Relaxed crystal structures

MgMn3S4 (Pm-3m), relaxed in r2SCAN:
{"group": "Pm-3m", "cell": {"a": 5.177}, "sites": [["Mg", "1a", 0, 0, 0], ["Mn", "3c", 0, 0.5, 0.5], ["S", "1b", 0.5, 0.5, 0.5], ["S", "3d", 0.5, 0, 0]]}

Mn2SeS (P63/mmc), relaxed in r2SCAN:
{"group": "P6_3/mmc", "cell": {"a": 3.719, "c": 12.337}, "sites": [["Mn", "4f", "1/3", "2/3", 0.1302], ["Se", "2a", 0, 0, 0], ["S", "2d", "1/3", "2/3", 0.75]]}

Mn2SeS (Pmmn), relaxed in r2SCAN:
{"group": "Pmmn", "origin": 2, "cell": {"a": 3.708, "b": 6.15, "c": 6.436}, "sites": [["Mn", "4e", 0.25, -0.0028, 0.2374], ["S", "2a", 0.25, 0.25, 0.919], ["Se", "2b", 0.25, 0.75, 0.5854]]}

MnS2 (Pnnm), relaxed in r2SCAN:
{"group": "Pnnm", "cell": {"a": 4.915, "b": 6.035, "c": 3.809}, "sites": [["Mn", "2a", 0, 0, 0], ["S", "4g", 0.1701, 0.3958, 0]]}

Mn3GeS4 (Pm-3m), relaxed in r2SCAN:
{"group": "Pm-3m", "cell": {"a": 5.217}, "sites": [["Ge", "1a", 0, 0, 0], ["Mn", "3c", 0, 0.5, 0.5], ["S", "1b", 0.5, 0.5, 0.5], ["S", "3d", 0.5, 0, 0]]}
